Relaxed structures: Pnnm RuSb2(010) on P-3m1 Ag2BaS2(10-11)

6 cells of RuSb2(010) on 3 of Ag2BaS2(10-11), with [102] along [2-1-1-3]; the film is strained by −3.4% and −4.0% in the plane and +1.8% along its normal. The learned potential PET-MAD placed the film on the substrate, for up to three pairs of terminations. DFT then relaxed up to 6 Å on each side of the interface, with the rest of the substrate held and the rest of the film rigid, and the same atoms of each slab alone.

The interface (42 Ag, 21 Ba, 42 Ru, 42 S and 84 Sb atoms), relaxed in r2SCAN+rVV10:
231
Lattice="2.1763 8.1296 0 -13.0578 0 0 0 0 60.48" pbc="T T F"
S -10.883 3.649 7.185
S -6.53 3.649 7.185
S -2.177 3.649 7.185
Ag -8.706 2.37 7.372
Ag -4.354 2.37 7.372
Ag -0.001 2.37 7.372
Ba -8.707 5.799 7.447
Ba -4.354 5.799 7.447
Ba -0.001 5.799 7.447
S -10.884 7.981 7.813
S -6.531 7.981 7.813
S -2.179 7.981 7.813
Ag -10.883 1.087 8.697
Ag -6.53 1.087 8.697
Ag -2.177 1.087 8.697
Ag -10.882 3.968 9.786
Ag -6.529 3.968 9.786
Ag -2.177 3.968 9.786
S -8.706 5.306 10.567
S -4.353 5.306 10.567
S -0.001 5.306 10.567
Ba -10.884 7.499 10.895
Ba -6.531 7.499 10.895
Ba -2.179 7.499 10.895
S -10.882 1.629 11.199
S -6.53 1.629 11.199
S -2.177 1.629 11.199
Ag -8.705 2.958 11.866
Ag -4.353 2.958 11.866
Ag 0 2.958 11.866
Ag -8.705 5.7 13.267
Ag -4.353 5.7 13.267
Ag 0 5.7 13.267
S -10.882 7.052 13.978
S -6.529 7.052 13.978
S -2.176 7.052 13.978
Ba -10.882 1.138 14.236
Ba -6.529 1.138 14.236
Ba -2.176 1.138 14.236
S -8.705 3.354 14.495
S -4.353 3.354 14.495
S 0 3.354 14.495
Ag -10.882 4.706 15.205
Ag -6.529 4.706 15.205
Ag -2.176 4.706 15.205
Ag -10.882 7.448 16.607
Ag -6.529 7.448 16.607
Ag -2.176 7.448 16.607
S -10.882 0.67 17.317
S -6.529 0.67 17.317
S -2.176 0.67 17.317
Ba -8.705 2.886 17.576
Ba -4.353 2.886 17.576
Ba 0 2.886 17.576
S -10.882 5.102 17.834
S -6.529 5.102 17.834
S -2.176 5.102 17.834
Ag -8.705 6.454 18.545
Ag -4.353 6.454 18.545
Ag 0 6.454 18.545
Ag -10.882 1.067 19.946
Ag -6.529 1.067 19.946
Ag -2.176 1.067 19.946
S -8.705 2.418 20.657
S -4.353 2.418 20.657
S 0 2.418 20.657
Ba -10.882 4.634 20.916
Ba -6.529 4.634 20.916
Ba -2.176 4.634 20.916
S -8.705 6.85 21.174
S -4.353 6.85 21.174
S 0 6.85 21.174
Ag -8.705 0.072 21.885
Ag -4.353 0.072 21.885
Ag 0 0.072 21.885
Ag -8.705 2.814 23.286
Ag -4.353 2.814 23.286
Ag 0 2.814 23.286
S -2.165 4.137 23.95
S -6.534 4.153 23.965
S -10.89 4.124 24.069
Ba -4.333 6.362 24.237
Ba 0.001 6.403 24.233
Ba -8.726 6.307 24.348
S -8.707 0.432 24.484
S -4.356 0.473 24.542
S 0.023 0.415 24.663
Ag -10.894 1.703 24.853
Ag -6.508 1.842 25.257
Ag -2.163 1.795 25.255
Ag -2.129 4.624 26.526
Ag -6.619 4.575 26.597
Ag -10.851 4.409 26.739
S 0.006 5.916 27.171
S -4.351 5.933 27.268
Ba -8.715 0.01 27.492
S -8.73 5.724 27.481
Ba -2.194 8.111 27.693
S -6.602 2.181 27.834
S -2.079 2.167 27.807
Ag -4.333 3.428 27.857
Ba -10.921 7.955 27.93
S -10.964 2.146 28.269
Ag -0.199 3.668 28.534
Ag -8.051 3.806 29.34
Sb -5.444 5.018 30.615
Sb -10.425 2.328 30.684
Sb -3.998 2.258 30.689
Sb 1.067 4.973 30.663
Sb -0.399 7.701 30.693
Sb -6.919 7.687 30.79
Ru -8.165 1.81 31.815
Ru -9.646 4.507 31.797
Ru -1.693 1.765 31.881
Ru -3.162 4.471 31.864
Ru -4.586 7.196 31.887
Ru 1.91 7.16 31.854
Sb -12.37 1.287 32.687
Sb -5.782 1.327 32.736
Sb -0.729 4.027 32.733
Sb -7.21 4.068 32.69
Sb -2.181 6.722 32.738
Sb -8.735 6.735 32.757
Sb -9.036 1.322 34.156
Sb -2.536 1.317 34.201
Sb -10.503 4.041 34.157
Sb -3.989 4.024 34.189
Sb -5.434 6.737 34.199
Sb 1.087 6.734 34.199
Ru -11.405 1.801 35.108
Ru -4.896 1.797 35.169
Ru -6.347 4.51 35.162
Ru 0.182 4.499 35.162
Ru -7.8 7.221 35.162
Ru -1.271 7.213 35.162
Sb -7.255 2.278 36.147
Sb -0.726 2.278 36.147
Sb -8.706 4.988 36.147
Sb -2.177 4.988 36.147
Sb -10.157 7.697 36.147
Sb -3.628 7.697 36.147
Sb -10.513 2.274 37.58
Sb -3.984 2.274 37.58
Sb -5.435 4.984 37.58
Sb 1.094 4.984 37.58
Sb -6.886 7.694 37.58
Sb -0.357 7.694 37.58
Ru -8.143 1.8 38.567
Ru -1.614 1.8 38.567
Ru -9.593 4.51 38.567
Ru -3.064 4.51 38.567
Ru -11.044 7.219 38.567
Ru -4.515 7.219 38.567
Sb -12.301 1.319 39.562
Sb -5.772 1.319 39.562
Sb -7.223 4.029 39.562
Sb -0.694 4.029 39.562
Sb -8.674 6.739 39.562
Sb -2.145 6.739 39.562
Sb -9.04 1.318 40.984
Sb -2.511 1.318 40.984
Sb -10.491 4.028 40.984
Sb -3.962 4.028 40.984
Sb -5.413 6.738 40.984
Sb 1.116 6.738 40.984
Ru -11.41 1.8 41.98
Ru -4.881 1.8 41.98
Ru -6.332 4.51 41.98
Ru 0.197 4.51 41.98
Ru -7.783 7.22 41.98
Ru -1.254 7.22 41.98
Sb -7.255 2.278 42.966
Sb -0.726 2.278 42.966
Sb -8.706 4.988 42.966
Sb -2.177 4.988 42.966
Sb -10.157 7.697 42.966
Sb -3.628 7.697 42.966
Sb -10.513 2.274 44.399
Sb -3.984 2.274 44.399
Sb -5.435 4.984 44.399
Sb 1.094 4.984 44.399
Sb -6.886 7.694 44.399
Sb -0.357 7.694 44.399
Ru -8.143 1.8 45.386
Ru -1.614 1.8 45.386
Ru -9.593 4.51 45.386
Ru -3.064 4.51 45.386
Ru -11.044 7.219 45.386
Ru -4.515 7.219 45.386
Sb -12.301 1.319 46.38
Sb -5.772 1.319 46.38
Sb -7.223 4.029 46.38
Sb -0.694 4.029 46.38
Sb -8.674 6.739 46.38
Sb -2.145 6.739 46.38
Sb -9.04 1.318 47.802
Sb -2.511 1.318 47.802
Sb -10.491 4.028 47.802
Sb -3.962 4.028 47.802
Sb -5.413 6.738 47.802
Sb 1.116 6.738 47.802
Ru -11.398 1.801 48.801
Ru -4.869 1.801 48.801
Ru -6.32 4.511 48.801
Ru 0.209 4.511 48.801
Ru -7.771 7.221 48.801
Ru -1.242 7.221 48.801
Sb -7.241 2.272 49.756
Sb -0.713 2.272 49.756
Sb -8.692 4.982 49.756
Sb -2.163 4.982 49.756
Sb -10.143 7.692 49.756
Sb -3.614 7.692 49.756
Sb -10.509 2.278 51.262
Sb -3.98 2.278 51.262
Sb -5.431 4.988 51.262
Sb 1.098 4.988 51.262
Sb -6.882 7.698 51.262
Sb -0.353 7.698 51.262
Ru -8.07 1.84 52.083
Ru -1.541 1.84 52.083
Ru -9.521 4.55 52.083
Ru -2.992 4.55 52.083
Ru -10.972 7.26 52.083
Ru -4.443 7.26 52.083
Sb -12.309 1.322 53.327
Sb -5.78 1.322 53.327
Sb -7.231 4.032 53.327
Sb -0.702 4.032 53.327
Sb -8.682 6.742 53.327
Sb -2.153 6.742 53.327

The strained slab of Pnnm RuSb2(010) alone (42 Ru and 84 Sb atoms), relaxed in r2SCAN+rVV10:
126
Lattice="2.1763 8.1296 0 -13.0578 0 0 0 0 35.84" pbc="T T F"
Sb -10.526 2.254 6.588
Sb -3.997 2.254 6.589
Sb -5.448 4.964 6.588
Sb 1.081 4.964 6.589
Sb -6.899 7.674 6.589
Sb -0.37 7.674 6.588
Ru -8.217 1.743 7.821
Ru -1.688 1.743 7.821
Ru -9.668 4.453 7.821
Ru -3.139 4.453 7.821
Ru -11.119 7.163 7.821
Ru -4.59 7.163 7.821
Sb -12.311 1.301 8.649
Sb -5.782 1.301 8.649
Sb -7.233 4.011 8.649
Sb -0.704 4.011 8.649
Sb -8.684 6.721 8.649
Sb -2.155 6.721 8.649
Sb -9.065 1.294 10.126
Sb -2.536 1.294 10.126
Sb -10.516 4.003 10.126
Sb -3.987 4.003 10.126
Sb -5.438 6.713 10.126
Sb 1.091 6.713 10.126
Ru -11.421 1.776 11.104
Ru -4.892 1.776 11.104
Ru -6.343 4.485 11.104
Ru 0.186 4.485 11.104
Ru -7.794 7.195 11.104
Ru -1.265 7.195 11.104
Sb -7.254 2.257 12.089
Sb -0.725 2.257 12.089
Sb -8.705 4.967 12.089
Sb -2.176 4.967 12.089
Sb -10.155 7.677 12.089
Sb -3.627 7.677 12.089
Sb -10.512 2.254 13.522
Sb -3.983 2.254 13.522
Sb -5.434 4.964 13.522
Sb 1.095 4.964 13.522
Sb -6.885 7.674 13.522
Sb -0.356 7.674 13.522
Ru -8.141 1.779 14.509
Ru -1.612 1.779 14.509
Ru -9.592 4.489 14.509
Ru -3.063 4.489 14.509
Ru -11.043 7.199 14.509
Ru -4.514 7.199 14.509
Sb -12.299 1.299 15.504
Sb -5.77 1.299 15.504
Sb -7.221 4.009 15.504
Sb -0.692 4.009 15.504
Sb -8.672 6.719 15.504
Sb -2.143 6.719 15.504
Sb -9.039 1.298 16.926
Sb -2.51 1.298 16.926
Sb -10.49 4.008 16.926
Sb -3.961 4.008 16.926
Sb -5.411 6.717 16.926
Sb 1.118 6.717 16.926
Ru -11.409 1.779 17.922
Ru -4.88 1.779 17.922
Ru -6.331 4.489 17.922
Ru 0.198 4.489 17.922
Ru -7.782 7.199 17.922
Ru -1.253 7.199 17.922
Sb -7.254 2.257 18.908
Sb -0.725 2.257 18.908
Sb -8.705 4.967 18.908
Sb -2.176 4.967 18.908
Sb -10.155 7.677 18.908
Sb -3.627 7.677 18.908
Sb -10.512 2.254 20.34
Sb -3.983 2.254 20.34
Sb -5.434 4.964 20.34
Sb 1.095 4.964 20.34
Sb -6.885 7.674 20.34
Sb -0.356 7.674 20.34
Ru -8.141 1.779 21.327
Ru -1.612 1.779 21.327
Ru -9.592 4.489 21.327
Ru -3.063 4.489 21.327
Ru -11.043 7.199 21.327
Ru -4.514 7.199 21.327
Sb -12.299 1.299 22.322
Sb -5.77 1.299 22.322
Sb -7.221 4.009 22.322
Sb -0.692 4.009 22.322
Sb -8.672 6.719 22.322
Sb -2.143 6.719 22.322
Sb -9.039 1.298 23.744
Sb -2.51 1.298 23.744
Sb -10.49 4.008 23.744
Sb -3.961 4.008 23.744
Sb -5.411 6.717 23.744
Sb 1.118 6.717 23.744
Ru -11.396 1.781 24.742
Ru -4.867 1.781 24.742
Ru -6.318 4.491 24.742
Ru 0.211 4.491 24.742
Ru -7.769 7.2 24.742
Ru -1.24 7.2 24.742
Sb -7.24 2.252 25.698
Sb -0.711 2.252 25.698
Sb -8.691 4.962 25.698
Sb -2.162 4.962 25.698
Sb -10.142 7.672 25.698
Sb -3.613 7.672 25.698
Sb -10.507 2.257 27.203
Sb -3.978 2.257 27.203
Sb -5.429 4.967 27.203
Sb 1.1 4.967 27.203
Sb -6.88 7.677 27.203
Sb -0.351 7.677 27.203
Ru -8.068 1.82 28.024
Ru -1.539 1.82 28.024
Ru -9.519 4.53 28.024
Ru -2.99 4.53 28.024
Ru -10.97 7.24 28.024
Ru -4.441 7.24 28.024
Sb -12.307 1.302 29.268
Sb -5.778 1.302 29.268
Sb -7.229 4.012 29.268
Sb -0.7 4.012 29.268
Sb -8.68 6.722 29.268
Sb -2.151 6.722 29.268
